Relaxed structures: Pnnm CaCl2(100) on I-42d CuGaSe2(101)

4 cells of CaCl2(100) on 3 of CuGaSe2(101), with [01-2] along [1-3-1]; the film is strained by +1.3% and −4.4% in the plane and +2.7% along its normal. The learned potential PET-MAD placed the film on the substrate, for up to three pairs of terminations. DFT then relaxed up to 6 Å on each side of the interface, with the rest of the substrate held and the rest of the film rigid, and the same atoms of each slab alone.

The interface (24 Ca, 48 Cl, 30 Cu, 30 Ga and 60 Se atoms), relaxed in r2SCAN+rVV10:
192
Lattice="8.3915 6.1885 0 -8.3915 6.1885 0 0 0 57.6" pbc="T T F"
Se -1.78 1.667 7.052
Se -4.577 7.855 7.052
Se 1.018 7.855 7.052
Cu -0.081 0.382 7.742
Cu -2.878 6.571 7.742
Cu 2.717 6.571 7.742
Cu -0.322 2.949 8.337
Cu -3.119 9.137 8.337
Cu 2.475 9.137 8.337
Se -6.889 5.226 8.635
Se -1.294 5.226 8.635
Se 4.3 5.226 8.635
Ga -5.51 7.199 9.143
Ga 0.085 7.199 9.143
Ga 5.679 7.199 9.143
Se 1.42 2.841 9.888
Se -1.377 9.029 9.888
Se 4.217 9.029 9.888
Ga -2.793 4.752 10.485
Ga 2.802 4.752 10.485
Ga 0.004 10.941 10.485
Se -4.199 6.607 11.123
Se 1.395 6.607 11.123
Se 6.989 6.607 11.123
Cu -0.005 2.265 11.727
Cu -2.803 8.454 11.727
Cu 2.792 8.454 11.727
Se -1.377 4.126 12.35
Se 4.217 4.126 12.35
Se 1.42 10.314 12.35
Cu -5.594 5.989 12.974
Cu 0 5.989 12.974
Cu 5.594 5.989 12.974
Se 1.399 1.654 13.578
Se -1.399 7.842 13.578
Se 4.196 7.842 13.578
Ga -2.797 3.527 14.222
Ga 2.797 3.527 14.222
Ga 0 9.715 14.222
Se -4.217 5.39 14.845
Se 1.377 5.39 14.845
Se 6.971 5.39 14.845
Ga 0 1.065 15.469
Ga -2.797 7.253 15.469
Ga 2.797 7.253 15.469
Se -1.399 2.938 16.112
Se -4.196 9.126 16.112
Se 1.399 9.126 16.112
Cu -5.594 4.791 16.717
Cu 0 4.791 16.717
Cu 5.594 4.791 16.717
Se -6.971 6.654 17.34
Se -1.377 6.654 17.34
Se 4.217 6.654 17.34
Cu -2.797 2.329 17.964
Cu 2.797 2.329 17.964
Cu 0 8.518 17.964
Se -4.196 4.183 18.569
Se 1.399 4.183 18.569
Se -1.399 10.371 18.569
Ga -2.797 6.055 19.212
Ga 2.797 6.055 19.212
Ga 0 12.244 19.212
Se -1.42 1.73 19.835
Se -4.217 7.919 19.835
Se 1.377 7.919 19.835
Ga 0 3.593 20.459
Ga -2.797 9.782 20.459
Ga 2.797 9.782 20.459
Se -6.993 5.466 21.102
Se -1.399 5.466 21.102
Se 4.196 5.466 21.102
Cu -5.594 7.32 21.707
Cu 0 7.32 21.707
Cu 5.594 7.32 21.707
Se 1.42 2.994 22.331
Se -1.377 9.183 22.331
Se 4.217 9.183 22.331
Cu -2.797 4.858 22.954
Cu 2.797 4.858 22.954
Cu 0 11.046 22.954
Se -4.196 6.711 23.559
Se 1.399 6.711 23.559
Se 6.993 6.711 23.559
Ga 0 2.396 24.202
Ga -2.797 8.584 24.202
Ga 2.797 8.584 24.202
Se -1.42 4.259 24.826
Se 4.174 4.259 24.826
Se 1.377 10.447 24.826
Ga -5.594 6.122 25.45
Ga 0 6.122 25.45
Ga 5.594 6.122 25.45
Se 1.378 1.781 26.12
Se -1.384 7.996 26.098
Se 4.183 7.98 26.108
Cu -2.804 3.64 26.669
Cu 2.76 3.655 26.665
Cu 0.033 9.839 26.724
Se -4.172 5.504 27.29
Se 1.43 5.536 27.314
Se 7.029 5.524 27.301
Cu -2.766 7.325 27.938
Cu 0.025 1.16 28.036
Cu 2.85 7.349 28.01
Se -4.14 9.228 28.432
Se -1.374 3.058 28.482
Se 1.444 9.232 28.573
Ga 5.564 4.986 29.143
Ga 0.04 4.909 29.192
Ga -5.541 4.96 29.198
Se -1.465 6.711 29.857
Se 4.153 6.763 29.933
Se -7.014 6.724 29.971
Ga 2.766 2.486 30.199
Ga -2.846 2.495 30.314
Ga -0.186 8.707 30.258
Se 1.475 4.298 31.013
Se -1.482 10.553 30.988
Se -4.143 4.4 31.053
Cl -1.256 2.087 31.907
Cl -4.356 7.968 32.077
Cl 0.528 8.092 32.355
Ca -2.198 6.27 32.866
Ca -6.193 6.051 33.039
Cl 4.026 7.909 33.203
Ca 2.082 6.091 33.321
Ca 6.11 6.164 33.272
Cl 4.121 4.621 34.247
Cl -0.281 4.913 34.24
Cl 0.064 11.14 34.266
Cl -4.155 5.157 34.549
Cl 1.906 1.856 34.886
Cl -2.141 8.08 34.901
Cl 6.376 7.664 35.437
Cl 1.813 7.618 35.5
Ca 4.093 9.019 36.138
Ca -4.307 9.078 36.321
Ca -0.103 3.059 36.363
Ca -0.115 9.232 36.365
Cl -2.207 3.988 37.766
Cl 1.989 3.988 37.766
Cl -2.207 10.177 37.766
Cl 1.989 10.176 37.766
Cl -0.109 0.894 38.068
Cl -4.305 7.083 38.068
Cl -0.109 7.083 38.068
Cl 4.087 7.083 38.068
Ca -6.402 6.067 39.51
Ca -2.207 6.067 39.51
Ca 1.989 6.067 39.51
Ca 6.185 6.067 39.51
Cl -4.305 5.052 40.952
Cl -0.109 5.052 40.952
Cl 4.087 5.052 40.952
Cl -0.109 11.241 40.952
Cl -2.206 1.958 41.255
Cl 1.989 1.958 41.255
Cl -2.206 8.146 41.255
Cl 1.989 8.146 41.255
Ca -0.108 2.974 42.697
Ca -4.304 9.162 42.697
Ca -0.109 9.162 42.697
Ca 4.087 9.162 42.697
Cl -2.207 3.988 44.139
Cl 1.989 3.988 44.139
Cl -2.207 10.177 44.139
Cl 1.989 10.176 44.139
Cl -0.109 0.894 44.441
Cl -4.305 7.083 44.441
Cl -0.109 7.083 44.441
Cl 4.087 7.083 44.441
Ca -6.405 6.081 45.892
Ca -2.209 6.081 45.892
Ca 1.986 6.081 45.892
Ca 6.182 6.081 45.892
Cl -4.306 5.069 47.34
Cl -0.11 5.069 47.34
Cl 4.086 5.069 47.34
Cl -0.11 11.257 47.34
Cl -2.205 1.933 47.678
Cl 1.99 1.933 47.678
Cl -2.205 8.122 47.678
Cl 1.99 8.122 47.678
Ca -0.109 3.047 49.132
Ca 4.087 3.047 49.132
Ca -0.108 9.236 49.132
Ca 4.087 9.236 49.132
Cl -2.205 3.871 50.547
Cl 1.991 3.871 50.547
Cl -2.205 10.059 50.547
Cl 1.991 10.059 50.547

The strained slab of Pnnm CaCl2(100) alone (24 Ca and 48 Cl atoms), relaxed in r2SCAN+rVV10:
72
Lattice="8.3915 6.1885 0 -8.3915 6.1885 0 0 0 32" pbc="T T F"
Cl -0.108 0.311 6.577
Cl -4.304 6.509 6.58
Cl -0.109 6.496 6.576
Cl 4.087 6.505 6.578
Ca -6.402 6.098 8.14
Ca -2.206 6.098 8.139
Ca 1.989 6.097 8.139
Ca 6.185 6.098 8.14
Cl -2.206 2.226 9.583
Cl 1.989 2.226 9.583
Cl -2.206 8.414 9.583
Cl 1.989 8.414 9.582
Cl -4.304 5.283 9.787
Cl -0.109 5.285 9.789
Cl 4.087 5.284 9.789
Cl -0.109 11.473 9.79
Ca -0.109 2.993 11.226
Ca -4.304 9.181 11.226
Ca -0.109 9.181 11.226
Ca 4.087 9.18 11.225
Cl -2.207 3.987 12.679
Cl 1.989 3.987 12.679
Cl -2.206 10.175 12.679
Cl 1.989 10.175 12.679
Cl -0.109 0.893 12.981
Cl -4.305 7.081 12.981
Cl -0.109 7.081 12.981
Cl 4.087 7.081 12.981
Ca -6.402 6.066 14.423
Ca -2.207 6.066 14.423
Ca 1.989 6.066 14.423
Ca 6.185 6.066 14.423
Cl -4.305 5.051 15.865
Cl -0.109 5.051 15.865
Cl 4.087 5.051 15.865
Cl -0.109 11.24 15.865
Cl -2.206 1.956 16.168
Cl 1.989 1.956 16.168
Cl -2.206 8.145 16.168
Cl 1.989 8.145 16.168
Ca -0.108 2.973 17.61
Ca -4.304 9.161 17.61
Ca -0.109 9.161 17.61
Ca 4.087 9.161 17.61
Cl -2.207 3.987 19.052
Cl 1.989 3.987 19.052
Cl -2.206 10.175 19.052
Cl 1.989 10.175 19.052
Cl -0.109 0.893 19.354
Cl -4.305 7.081 19.354
Cl -0.109 7.081 19.354
Cl 4.087 7.081 19.354
Ca -6.405 6.08 20.805
Ca -2.209 6.08 20.805
Ca 1.986 6.08 20.805
Ca 6.182 6.08 20.805
Cl -4.306 5.068 22.252
Cl -0.11 5.068 22.252
Cl 4.086 5.068 22.252
Cl -0.11 11.256 22.252
Cl -2.205 1.932 22.59
Cl 1.99 1.932 22.59
Cl -2.205 8.121 22.59
Cl 1.99 8.121 22.59
Ca -0.109 3.046 24.045
Ca 4.087 3.046 24.045
Ca -0.109 9.235 24.045
Ca 4.087 9.235 24.045
Cl -2.205 3.87 25.459
Cl 1.991 3.87 25.459
Cl -2.205 10.058 25.459
Cl 1.991 10.058 25.459

The interface (24 Ca, 48 Cl, 30 Cu, 30 Ga and 60 Se atoms), relaxed in r2SCAN+rVV10:
192
Lattice="8.3915 6.1885 0 -8.3915 6.1885 0 0 0 57.6" pbc="T T F"
Se -6.977 5.305 6.927
Se -1.382 5.305 6.927
Se 4.212 5.305 6.927
Se 1.314 2.914 7.938
Se -1.483 9.103 7.938
Se 4.111 9.103 7.938
Ga -5.987 7.027 8.115
Ga -0.393 7.027 8.115
Ga 5.201 7.027 8.115
Ga -2.809 4.657 8.711
Ga 2.785 4.657 8.711
Ga -0.012 10.845 8.711
Se -4.11 6.612 9.491
Se 1.484 6.612 9.491
Se 7.079 6.612 9.491
Cu 0.112 2.336 9.931
Cu -2.685 8.524 9.931
Cu 2.91 8.524 9.931
Se -1.396 4.105 10.628
Se 4.198 4.105 10.628
Se 1.401 10.294 10.628
Cu -5.627 5.978 11.244
Cu -0.032 5.978 11.244
Cu 5.562 5.978 11.244
Se 1.394 1.666 11.862
Se -1.404 7.855 11.862
Se 4.191 7.855 11.862
Ga -2.797 3.527 12.503
Ga 2.797 3.527 12.503
Ga 0 9.715 12.503
Se -4.217 5.39 13.127
Se 1.377 5.39 13.127
Se 6.971 5.39 13.127
Ga 0 1.065 13.751
Ga -2.797 7.253 13.751
Ga 2.797 7.253 13.751
Se -1.399 2.938 14.394
Se -4.196 9.126 14.394
Se 1.399 9.126 14.394
Cu -5.594 4.791 14.998
Cu 0 4.791 14.998
Cu 5.594 4.791 14.998
Se -6.971 6.654 15.622
Se -1.377 6.654 15.622
Se 4.217 6.654 15.622
Cu -2.797 2.329 16.246
Cu 2.797 2.329 16.246
Cu 0 8.518 16.246
Se -4.196 4.183 16.85
Se 1.399 4.183 16.85
Se -1.399 10.371 16.85
Ga -2.797 6.055 17.493
Ga 2.797 6.055 17.493
Ga 0 12.244 17.493
Se -1.42 1.73 18.117
Se -4.217 7.919 18.117
Se 1.377 7.919 18.117
Ga 0 3.593 18.741
Ga -2.797 9.782 18.741
Ga 2.797 9.782 18.741
Se -6.993 5.466 19.384
Se -1.399 5.466 19.384
Se 4.196 5.466 19.384
Cu -5.594 7.32 19.988
Cu 0 7.32 19.988
Cu 5.594 7.32 19.988
Se 1.42 2.994 20.612
Se -1.377 9.183 20.612
Se 4.217 9.183 20.612
Cu -2.797 4.858 21.236
Cu 2.797 4.858 21.236
Cu 0 11.046 21.236
Se -4.196 6.711 21.841
Se 1.399 6.711 21.841
Se 6.993 6.711 21.841
Ga 0 2.396 22.484
Ga -2.797 8.584 22.484
Ga 2.797 8.584 22.484
Se -1.42 4.259 23.107
Se 4.174 4.259 23.107
Se 1.377 10.447 23.107
Ga -5.594 6.122 23.731
Ga 0 6.122 23.731
Ga 5.594 6.122 23.731
Se 1.399 1.806 24.374
Se -1.399 7.995 24.374
Se 4.196 7.995 24.374
Cu -2.797 3.66 24.979
Cu 2.797 3.66 24.979
Cu 0 9.848 24.979
Se -4.174 5.523 25.603
Se 1.42 5.523 25.603
Se 7.014 5.523 25.603
Cu 2.783 7.395 26.212
Cu 0.047 1.163 26.256
Cu -2.738 7.346 26.273
Se -1.351 3.04 26.783
Se -4.201 9.171 26.809
Se 1.377 9.236 26.832
Ga -5.644 4.931 27.431
Ga 5.557 4.882 27.423
Ga 0.037 4.884 27.48
Se 4.19 6.789 28.049
Se -1.315 6.801 28.142
Se -7.061 6.759 28.194
Ga -2.747 2.438 28.654
Ga 2.863 2.382 28.762
Ga 0.09 8.675 28.812
Se -4.133 4.359 29.201
Se 1.56 4.381 29.294
Se -1.462 10.517 29.33
Cu -3.134 6.473 29.541
Cu 2.696 6.454 29.846
Cu 8.135 6.333 29.929
Se -1.64 1.931 30.68
Cu -0.133 3.629 30.653
Cu -3.271 9.913 30.653
Se -4.433 7.921 30.838
Se 1.353 8.15 30.784
Cu 2.951 9.77 30.988
Cl 4.095 5.487 31.847
Cl 0.1 11.491 32.162
Cl -0.227 5.148 32.372
Cl -4.403 4.791 32.649
Ca -2.327 6.541 33.211
Ca -6.308 6.666 33.247
Ca 1.899 6.662 33.224
Ca 6.253 6.656 33.16
Cl -0.07 1.844 34.353
Cl 4.079 7.868 34.445
Cl -0.233 7.965 34.393
Cl -4.265 7.94 34.508
Cl 6.149 4.808 35.134
Cl 1.999 4.809 35.184
Cl -6.486 4.947 35.346
Cl -2.218 4.919 35.345
Ca -4.348 3.608 36.424
Ca -0.154 9.782 36.45
Ca -0.126 3.599 36.458
Ca 4.072 3.618 36.484
Cl -2.236 2.584 37.896
Cl 1.96 2.584 37.896
Cl -2.236 8.772 37.896
Cl 1.96 8.772 37.896
Cl -4.334 5.678 38.198
Cl -0.138 5.677 38.198
Cl 4.057 5.678 38.198
Cl -0.139 11.866 38.198
Ca -6.432 6.693 39.64
Ca -2.236 6.693 39.64
Ca 1.959 6.693 39.64
Ca 6.155 6.693 39.64
Cl -0.138 1.519 41.082
Cl -4.334 7.708 41.082
Cl -0.138 7.708 41.082
Cl 4.057 7.708 41.082
Cl -2.236 4.614 41.385
Cl 1.96 4.614 41.385
Cl 6.155 4.614 41.385
Cl 1.96 10.802 41.385
Ca -4.334 3.598 42.827
Ca -0.138 3.598 42.827
Ca 4.058 3.598 42.827
Ca -0.138 9.786 42.827
Cl -2.236 2.584 44.27
Cl 1.96 2.584 44.27
Cl -2.236 8.772 44.27
Cl 1.96 8.772 44.27
Cl -4.334 5.678 44.571
Cl -0.138 5.677 44.571
Cl 4.057 5.678 44.571
Cl -0.139 11.866 44.571
Ca -6.435 6.679 46.022
Ca -2.239 6.679 46.022
Ca 1.957 6.679 46.022
Ca 6.152 6.679 46.022
Cl -0.14 1.503 47.47
Cl -4.335 7.691 47.47
Cl -0.14 7.691 47.47
Cl 4.056 7.691 47.47
Cl -2.235 4.638 47.808
Cl 1.961 4.638 47.808
Cl 6.157 4.638 47.808
Cl 1.961 10.827 47.808
Ca -4.334 3.524 49.262
Ca -0.138 3.524 49.262
Ca 4.058 3.524 49.262
Ca -0.138 9.713 49.262
Cl -2.235 2.701 50.677
Cl 1.961 2.701 50.677
Cl -2.235 8.889 50.677
Cl 1.961 8.889 50.677
